Relaxed surfaces of B3Si (Imma)

Miller indices refer to the conventional cell with roughly a = 8.4 Å, b = 12.5 Å, c = 6.2 Å. A slab's termination, or an adsorbate's site, needn't be the most stable one. Unless it was free, the lattice is the bulk crystal's, which may come from another functional.

A (110) slab (48 B and 16 Si atoms), relaxed in r2SCAN:
64
Lattice="6.2051 0 0 3.1025 7.5431 0 0 0 27.6672" pbc="T T F"
B 6.157 5.497 6.999
Si 3.056 0.115 7.696
B 4.803 6.224 7.7
B 7.519 6.207 7.652
Si 3.057 6.945 8.027
B 5.228 4.573 8.111
B 7.071 4.554 8.094
B 3.074 2.052 8.758
B 6.134 5.892 8.85
B 2.098 3.627 8.942
B 3.998 3.654 8.946
Si 6.17 1.256 9.232
B 1.659 2.084 9.799
B 4.494 2.151 9.798
B 3.038 4.557 10.226
B 3.094 1.222 10.365
Si 2.79 6.559 10.508
Si 6.706 6.835 10.49
B 1.644 3.611 10.718
B 4.447 3.675 10.729
Si 6.146 4.55 11.25
B 2.106 2.101 11.528
B 4.063 2.143 11.538
B 3.048 3.601 11.799
B 3.11 7.436 12.299
B 0.967 1.377 12.598
B 5.238 1.411 12.598
Si 6.179 6.408 12.865
B 4.504 7.354 13.346
B 7.89 7.396 13.354
Si 2.705 4.454 13.643
B 6.216 2.276 13.824
B 3.091 6.443 13.843
Si 6.603 4.265 14.025
B 1.417 1.323 14.314
B 4.804 1.365 14.322
Si 3.129 2.311 14.802
B 4.069 7.308 15.069
B 8.341 7.342 15.07
B 6.197 1.282 15.369
B 6.26 5.118 15.868
B 5.245 6.575 16.13
B 7.202 6.618 16.139
Si 3.161 4.169 16.417
B 4.861 5.044 16.938
B 7.663 5.107 16.95
Si 2.602 1.883 17.177
Si 6.518 2.159 17.159
B 6.213 7.496 17.303
B 6.269 4.161 17.441
B 4.813 6.568 17.869
B 7.649 6.635 17.868
Si 3.138 7.463 18.435
B 5.309 5.065 18.721
B 7.21 5.092 18.726
B 3.174 2.827 18.817
B 6.233 6.667 18.909
Si 6.25 1.773 19.64
B 4.08 4.146 19.557
B 2.237 4.165 19.573
Si 3.149 1.061 19.972
B 1.789 2.512 20.015
B 4.504 2.495 19.967
B 3.151 3.222 20.668

A (110) slab (48 B and 16 Si atoms), relaxed in r2SCAN:
64
Lattice="6.2051 0 0 3.1025 7.5431 0 0 0 27.2693" pbc="T T F"
B 3.061 7.401 7.006
B 0.779 1.215 7.238
B 5.395 1.236 7.269
Si 6.181 6.252 7.725
B 4.527 7.281 7.851
B 7.832 7.323 7.934
Si 2.75 4.342 8.346
B 6.215 2.262 8.394
B 3.098 6.331 8.399
Si 6.638 4.2 8.533
B 1.47 1.299 8.828
B 4.792 1.335 8.899
Si 3.139 2.299 9.266
B 4.072 7.293 9.586
B 8.378 7.32 9.639
B 6.243 1.237 9.917
B 6.247 5.146 10.338
B 5.25 6.607 10.649
B 7.188 6.641 10.701
Si 3.086 4.171 10.831
B 4.805 5.034 11.346
B 7.625 5.093 11.447
Si 6.626 2.139 11.725
B 6.212 4.126 11.878
B 6.182 7.524 11.889
Si 2.733 1.985 12.013
B 4.77 6.543 12.351
B 7.575 6.595 12.431
Si 3.076 7.426 12.98
B 5.212 4.99 13.082
B 7.135 5.027 13.141
B 6.152 6.499 13.435
B 3.049 2.807 13.834
B 4.032 4.28 14.128
B 2.109 4.317 14.187
Si 6.178 1.881 14.289
B 4.472 2.712 14.839
B 1.668 2.763 14.919
Si 5.835 7.321 15.256
B 3.08 1.782 15.38
B 3.11 5.18 15.391
Si 3.523 7.167 15.544
B 4.522 4.213 15.822
B 7.907 4.272 15.923
Si 6.189 5.136 16.439
B 2.148 2.699 16.62
B 4.085 2.665 16.568
B 3.144 4.161 16.931
B 6.243 0.526 17.352
B 5.276 1.986 17.631
B 0.969 2.013 17.684
Si 6.242 7.007 18.004
B 4.792 0.428 18.37
B 1.47 0.465 18.441
Si 3.535 5.107 18.737
B 6.2 2.975 18.871
Si 5.852 4.965 18.923
B 3.112 7.044 18.875
B 4.729 1.983 19.335
B 1.424 2.025 19.418
Si 3.079 3.054 19.544
B 0.779 0.549 20.031
B 5.395 0.527 20
B 6.163 1.905 20.264

A (010) slab (96 B and 32 Si atoms), relaxed in r2SCAN with the first 48 atoms held:
128
Lattice="6.2051 0 0 0 16.7276 0 0 0 25.0772" pbc="T T F"
B 5.241 1.463 10.019
B 4.066 2.719 10.019
B 4.066 5.645 10.019
B 5.241 6.901 10.019
B 5.241 9.827 10.019
B 4.066 11.082 10.019
B 4.066 14.009 10.019
B 5.241 15.264 10.019
B 1.419 0 10.867
B 4.818 0 10.933
B 1.684 4.182 10.867
B 4.49 4.182 10.933
B 1.419 8.364 10.867
B 4.818 8.364 10.933
B 1.684 12.546 10.867
B 4.49 12.546 10.933
B 0.017 0.926 11.412
B 3.086 3.256 11.412
B 3.086 5.108 11.412
B 0.017 7.438 11.412
B 0.017 9.29 11.412
B 3.086 11.62 11.412
B 3.086 13.472 11.412
B 0.017 15.802 11.412
Si 3.118 0 11.939
Si 6.189 4.182 11.939
Si 3.118 8.364 11.939
Si 6.189 12.546 11.939
Si 0.395 1.936 13.138
Si 2.707 2.246 13.138
Si 2.707 6.118 13.138
Si 0.395 6.428 13.138
Si 0.395 10.3 13.138
Si 2.707 10.61 13.138
Si 2.707 14.481 13.138
Si 0.395 14.792 13.138
Si 3.118 0 14.336
Si 6.189 4.182 14.336
Si 3.118 8.364 14.336
Si 6.189 12.546 14.336
B 0.017 0.926 14.863
B 3.086 3.256 14.863
B 3.086 5.108 14.863
B 0.017 7.438 14.863
B 0.017 9.29 14.863
B 3.086 11.62 14.863
B 3.086 13.472 14.863
B 0.017 15.802 14.863
Si 3.153 2.215 6.696
Si 3.148 10.579 6.692
Si 5.825 6.205 7.086
Si 5.794 14.554 7.122
Si 3.507 14.858 7.241
Si 5.398 2.19 7.256
Si 3.536 6.497 7.253
Si 5.389 10.544 7.256
Si 3.037 0.244 7.938
Si 3.037 8.606 7.937
Si 0.076 4.166 7.963
Si 0.079 12.514 7.963
B 3.174 3.273 8.534
B 3.175 11.635 8.533
B 6.144 0.895 8.577
B 3.136 5.072 8.588
B 6.189 7.488 8.572
B 6.143 9.257 8.578
B 3.134 13.434 8.586
B 6.191 15.855 8.574
B 1.403 0.034 9.06
B 1.719 4.176 9.06
B 4.561 4.188 9.146
B 4.745 8.342 9.141
B 1.403 8.397 9.06
B 1.72 12.537 9.06
B 4.56 12.554 9.144
B 4.747 16.707 9.14
B 0.956 1.468 9.975
B 2.153 2.72 9.958
B 2.141 5.645 9.975
B 0.976 6.912 9.962
B 0.957 9.832 9.974
B 2.155 11.083 9.959
B 2.14 14.008 9.975
B 0.977 15.277 9.963
B 4.491 4.209 15.34
B 4.817 8.336 15.34
B 1.43 0.02 15.416
B 4.809 0.022 15.356
B 1.682 4.207 15.396
B 1.421 8.339 15.396
B 1.673 12.527 15.416
B 4.499 12.523 15.356
B 5.256 1.55 16.231
B 2.156 5.663 16.247
B 4.049 5.665 16.212
B 0.947 6.883 16.247
B 5.258 6.88 16.212
B 4.052 10.996 16.231
B 0.954 1.545 16.271
B 2.125 2.806 16.328
B 4.085 2.807 16.292
B 0.977 9.74 16.328
B 5.223 9.739 16.292
B 2.149 11 16.271
B 2.112 13.972 16.409
B 4.093 13.973 16.37
B 0.991 15.301 16.409
B 5.214 15.3 16.37
B 1.415 0.145 17.238
B 4.76 0.148 17.175
B 4.491 4.297 17.239
B 4.817 8.249 17.238
B 1.687 12.401 17.238
B 4.547 12.397 17.175
B 1.736 4.295 17.286
B 1.366 8.25 17.286
B 6.185 0.946 17.576
B 3.123 11.599 17.576
B 3.124 13.209 17.642
B 6.184 16.064 17.642
B 3.118 5.325 17.678
B 6.19 7.221 17.678
B 3.12 3.225 17.753
B 6.188 9.32 17.753
Si 3.098 1.097 17.897
Si 0.004 5.135 17.869
Si 3.098 7.41 17.868
Si 0.005 11.448 17.898

A (101) slab (72 B and 24 Si atoms), relaxed in r2SCAN:
96
Lattice="8.1562 0 0 -1.5076 8.0157 0 0 0 28.6952" pbc="T T F"
Si 4.076 6.989 7.178
Si 6.727 3.243 7.565
B 5.937 7.544 7.853
B 3.087 3.574 7.99
Si -0.08 4.882 8.098
B 3.46 5.218 8.102
B 0.784 0.202 8.183
B 7.628 1.372 8.257
B 4.784 3.891 8.26
Si 4.496 0.586 8.455
B 1.81 4.473 8.675
B -0.949 6.598 8.726
B 3.942 2.446 8.863
B 6.409 0.336 9.032
B 2.142 2.709 9.205
B 0.965 1.439 9.342
B 5.523 6.616 9.399
B 4.522 5.255 9.511
B -0.019 7.762 9.749
B 2.764 5.501 9.812
B 7.462 1.486 10.023
B 4.871 3.593 10.005
Si 1.965 7.363 10.058
B 2.055 4.002 10.411
B 3.387 2.778 10.51
B 6.861 6.809 10.486
B 5.436 7.901 10.607
Si 6.55 3.02 10.93
B 0.39 0.463 10.994
B 3.656 4.458 10.985
Si 3.594 1.275 11.822
Si 0.65 3.84 11.803
Si 6.982 5.38 11.85
Si 3.965 7.851 11.94
B 0.607 0.699 12.689
B 3.872 4.712 12.699
Si 5.836 2.147 12.948
B 2.209 1.2 13.226
B 0.847 2.379 13.187
B 5.485 5.273 13.202
B 4.08 6.39 13.246
Si 0.725 5.802 13.516
B 7.575 1.51 13.774
B 4.903 3.709 13.796
B 2.708 5.481 13.824
B 0.056 7.7 13.812
B 6.476 7.853 14.249
B 3.186 3.807 14.258
B 2.1 2.498 14.437
B 5.38 6.532 14.446
B 2.514 0.829 14.899
B 0.366 2.658 14.871
B 5.851 4.854 14.883
B 3.661 6.624 14.921
Si -0.316 4.547 15.179
B 7.882 1.141 15.449
B 4.481 3.94 15.47
B 3.071 5.06 15.508
B -0.424 7.983 15.493
Si 4.221 0.2 15.747
B 1.337 1.656 15.997
B 4.678 5.607 16.007
Si 6.425 0.985 16.755
Si -0.252 6.492 16.845
Si 4.664 2.565 16.873
Si 1.599 4.983 16.892
B 1.547 1.916 17.71
B 4.87 5.864 17.701
Si 1.987 7.353 17.765
B 5.14 7.545 18.088
B 3.149 2.49 18.185
B 6.477 6.347 18.209
B 1.699 3.573 18.284
Si 6.536 3.041 18.637
B 2.621 0.881 18.69
B 3.664 6.74 18.672
B 0.357 2.599 18.883
B 5.777 4.916 18.946
B 0.924 0.917 19.184
B 6.42 7.697 19.296
B 4.016 5.118 19.354
B 2.986 3.726 19.491
B 4.599 7.988 19.664
B 3.578 2.006 19.832
B 1.191 3.726 20.02
B 6.749 6.045 19.969
Si 5.507 1.805 20.241
B 2.312 0.911 20.435
B 3.806 6.598 20.439
B 5.199 5.525 20.512
B 0.763 1.967 20.593
Si 0.44 5.508 20.597
B 2.31 2.638 20.705
B 5.584 7.119 20.842
Si 1.801 7.138 21.131
Si 7.293 1.035 21.517

A (120) slab (120 B and 40 Si atoms), relaxed in r2SCAN with the first 56 atoms held:
160
Lattice="6.2051 0 0 0 20.9154 0 0 0 26.1521" pbc="T T F"
B 6.188 9.126 11.761
B 0.017 19.584 11.761
B 1.387 8.098 11.933
B 4.786 8.058 11.881
B 1.419 18.516 11.881
B 4.818 18.555 11.933
B 3.086 4.085 12.011
B 5.241 6.355 12.049
B 3.119 14.542 12.011
B 0.964 16.812 12.049
Si 6.189 3.028 12.145
B 0.964 6.379 12.081
Si 0.016 13.485 12.145
B 5.241 16.837 12.081
Si 2.707 0.76 12.349
Si 3.498 11.218 12.349
Si 0.395 0.512 12.535
Si 5.81 10.969 12.535
Si 3.087 8.702 12.739
Si 3.118 19.16 12.739
B 2.139 5.375 12.835
B 4.066 5.35 12.802
B 2.139 15.808 12.802
B 4.066 15.833 12.835
B 4.49 3.632 12.95
B 6.188 7.645 12.873
B 1.715 14.09 12.95
B 0.017 18.102 12.873
B 1.684 3.671 13.003
B 4.521 14.129 13.003
B 3.086 2.604 13.123
B 3.119 13.061 13.123
B 3.119 5.781 14.271
B 3.086 16.239 14.271
B 4.521 4.714 14.391
B 1.715 4.753 14.444
B 1.684 15.171 14.391
B 4.49 15.211 14.444
B 0.017 0.74 14.521
B 6.188 11.198 14.521
B 2.139 3.034 14.592
B 4.066 3.01 14.559
B 2.139 13.468 14.559
B 4.066 13.492 14.592
Si 3.087 10.141 14.655
Si 3.118 20.598 14.655
Si 5.81 7.873 14.859
Si 0.395 18.331 14.859
Si 3.498 7.625 15.045
Si 2.707 18.083 15.045
Si 0.016 5.357 15.249
Si 6.189 15.815 15.249
B 0.964 2.03 15.345
B 5.241 2.006 15.313
B 0.964 12.464 15.313
B 5.241 12.488 15.345
B 1.07 2.584 6.784
B 5.136 13.042 6.784
B 1.934 3.898 7.047
B 4.271 14.356 7.047
B 5.675 2.457 7.13
B 0.53 12.915 7.13
B 3.281 0.293 7.204
B 2.924 10.751 7.204
Si 3.44 5.215 7.381
Si 2.543 7.313 7.445
Si 2.765 15.673 7.381
Si 3.662 17.771 7.445
B 5.476 5.18 7.452
Si 0.202 7.036 7.477
Si 6.041 9.316 7.485
B 0.729 15.638 7.452
Si 6.003 17.494 7.477
Si 0.164 19.773 7.485
B 2.31 1.659 7.648
B 3.895 12.116 7.648
B 4.261 1.64 7.696
B 0.287 3.87 7.678
B 1.944 12.098 7.696
B 5.918 14.327 7.678
B 4.389 10.319 7.868
B 1.817 20.777 7.868
B 1.51 10.311 7.987
B 4.695 20.768 7.987
B 2.969 9.253 8.089
B 3.236 19.711 8.089
B 3.202 2.098 9.176
B 3.003 12.556 9.176
B 1.777 1.029 9.282
B 4.428 11.486 9.282
B 4.598 1.03 9.383
B 1.607 11.488 9.383
B 0.007 7.453 9.513
B 4.008 9.738 9.52
B 6.198 17.911 9.513
B 2.197 20.196 9.52
Si 3.105 6.304 9.633
B 2.076 9.758 9.589
Si 3.1 16.761 9.633
B 4.129 20.216 9.589
Si 0.469 4.167 9.769
Si 5.736 14.625 9.769
Si 2.805 3.931 10.023
Si 3.401 14.389 10.023
Si 0.075 1.748 10.133
Si 6.13 12.205 10.133
B 3.147 0.607 10.306
B 0.948 8.733 10.342
B 5.213 8.722 10.294
B 3.058 11.064 10.306
B 0.992 19.18 10.294
B 5.257 19.191 10.342
B 4.792 6.995 10.433
B 1.413 17.452 10.433
B 1.417 7.028 10.494
B 4.788 17.486 10.494
B 0.014 5.965 10.608
B 6.191 16.423 10.608
B 3.133 4.304 15.394
B 3.072 14.762 15.394
B 1.42 0.313 15.531
B 4.819 0.273 15.49
B 1.386 10.731 15.49
B 4.785 10.771 15.531
B 6.185 9.687 15.678
B 0.02 20.145 15.678
B 6.2 2.47 16.789
B 0.005 12.927 16.789
B 4.751 1.398 16.908
B 3.051 7.847 16.898
B 1.454 11.856 16.908
B 3.155 18.304 16.898
B 1.426 1.429 16.953
B 4.779 11.886 16.953
B 0.98 10.107 17.164
B 5.207 10.122 17.183
B 0.998 20.58 17.183
B 5.225 20.564 17.164
Si 3.086 2.352 17.447
Si 3.52 4.582 17.436
Si 3.119 12.81 17.447
Si 2.685 15.039 17.436
Si 5.836 4.35 17.478
Si 0.369 14.808 17.478
Si 0.01 6.592 17.556
Si 6.195 17.05 17.556
B 6.193 0.973 17.653
B 0.012 11.431 17.653
B 2.18 9.064 17.806
B 3.995 9.072 17.813
B 2.211 19.53 17.813
B 4.025 19.522 17.806
B 1.73 7.4 17.927
B 4.451 7.407 17.922
B 1.755 17.865 17.922
B 4.475 17.858 17.927
B 3.072 6.422 17.988
B 3.133 16.879 17.988
B 3.1 7.97 18.754
B 3.105 18.427 18.754

A (301) slab (120 B and 40 Si atoms), relaxed in r2SCAN with the first 53 atoms held:
160
Lattice="11.9804 0 0 5.4013 10.6937 0 0 0 26.4223" pbc="T T F"
B 3.223 0.964 11.946
B 2.303 2.513 11.933
B 11.973 6.269 11.933
B 11.004 7.789 11.946
Si 9.017 1.862 11.98
B 4.921 1.368 12.216
B 3.466 3.792 12.202
B 7.968 4.926 12.178
B 13.638 6.731 12.202
B 12.131 9.122 12.216
B 16.68 10.238 12.178
B 5.14 3.139 12.304
Si 5.113 6.831 12.304
B 13.81 8.52 12.304
Si 12.435 2.558 12.63
Si 11.18 4.6 12.63
Si 9.122 7.89 12.643
Si 7.866 9.932 12.643
B 6.491 3.97 12.968
Si 3.208 5.659 12.968
B 15.161 9.351 12.968
B 9.979 0.428 13.056
B 3.621 2.252 13.094
B 8.171 3.368 13.056
B 6.663 5.759 13.07
B 12.334 7.564 13.094
B 4.855 8.698 13.07
B 11.677 0.833 13.326
B 9.297 4.701 13.326
B 8.329 6.221 13.339
B 6.018 9.977 13.339
Si 11.285 10.628 13.292
B 7.152 3.303 14.476
B 6.183 4.823 14.489
B 15.784 8.691 14.489
Si 9.597 9.59 14.523
B 14.864 10.241 14.476
B 10.626 0.826 14.745
B 3.147 1.96 14.721
B 8.817 3.765 14.745
B 11.859 7.272 14.721
B 0.32 0.173 14.847
Si 12.272 3.865 14.847
B 8.989 5.554 14.847
B 7.31 6.156 14.759
B 5.501 9.096 14.759
Si 6.359 1.634 15.173
Si 4.301 4.924 15.186
Si 15.025 6.966 15.186
Si 13.016 10.286 15.173
B 1.671 1.004 15.511
Si 10.368 2.693 15.511
B 10.34 6.385 15.511
Si 4.195 6.266 6.608
Si 9.339 2.061 7.129
Si 6.044 7.404 7.127
B 4.481 4.414 7.215
B 14.651 7.357 7.215
B 0.074 0.05 7.329
B 5.959 3.564 7.305
B 8.769 5.39 7.329
B 14.559 9.059 7.305
Si 4.023 0.167 7.547
B 5.669 1.826 7.458
Si 10.654 8.863 7.547
B 12.877 9.584 7.458
Si 13.272 3.189 7.56
Si 12.12 5.062 7.56
Si 7.405 0.871 7.706
B 7.374 4.487 7.831
B 16.02 9.906 7.831
B 3.107 3.818 7.919
B 7.584 6.411 7.916
B 13.5 6.399 7.919
B 5.852 9.226 7.916
B 10.836 1.028 7.963
B 4.551 2.967 8.031
B 9.092 3.862 7.963
B 13.391 8.072 8.031
B 12.577 1.44 8.145
B 10.245 5.23 8.145
B 9.408 6.829 8.127
B 7.047 10.666 8.127
B 10.403 0.061 9.396
B 8.034 3.911 9.396
Si 13.785 4.796 9.393
B 7.098 5.482 9.372
B 4.804 9.211 9.372
B 11.555 1.401 9.632
B 9.749 4.336 9.632
B 8.309 6.789 9.58
B 6.517 9.702 9.58
B 1.261 0.804 9.692
B 3.97 2.547 9.67
B 9.977 6.11 9.692
B 12.754 7.742 9.67
Si 9.991 9.832 9.759
Si 8.494 0.145 10.029
Si 7.248 2.169 10.029
Si 5.215 5.574 10.07
Si 4.037 7.489 10.07
Si 8.069 8.649 10.348
B 2.577 1.644 10.423
B 11.32 6.906 10.423
B 4.263 0.987 10.531
B 8.45 5.238 10.493
B 11.493 8.707 10.531
B 17.176 10.528 10.493
B 2.791 3.449 10.583
B 13.028 6.283 10.583
Si 10.704 2.9 10.718
B 5.411 2.272 10.768
B 4.507 3.825 10.784
B 14.138 7.646 10.784
B 13.158 9.153 10.768
B 3.34 0.393 15.604
B 1.833 2.793 15.605
B 7.55 4.617 15.592
B 12.011 5.724 15.605
B 10.548 8.15 15.604
B 16.215 10.005 15.592
Si 6.495 7.681 15.841
B 4.485 1.744 15.852
B 3.503 3.269 15.861
B 13.188 7 15.861
B 12.27 8.564 15.852
B 2.311 0.317 17.071
B 1.324 1.885 17.074
B 10.97 5.679 17.074
Si 4.826 6.655 17.13
B 10.016 7.267 17.071
B 7.073 4.29 17.164
B 15.709 9.726 17.164
B 4.045 0.761 17.262
B 2.446 3.297 17.274
B 12.737 6.044 17.274
B 11.193 8.614 17.262
B 4.214 2.637 17.401
B 12.945 7.919 17.401
Si 7.417 0.878 17.837
B 2.833 1.752 17.852
Si 11.423 2 17.873
Si 10.225 3.948 17.873
B 11.532 7.086 17.852
Si 8.148 7.36 17.856
Si 6.953 9.301 17.856
B 5.602 3.473 17.951
B 5.764 5.152 18.016
B 15.888 8.169 18.016
B 14.317 8.781 17.951
B 7.183 2.817 18.133
Si 10.893 10.387 18.107
B 14.443 10.488 18.133
B 10.675 0.235 18.41
B 8.312 4.075 18.41
B 7.415 5.573 18.359
B 5.028 9.453 18.359
Si 13.709 4.749 18.537
B 6.732 4.19 19.034
B 15.466 9.466 19.034
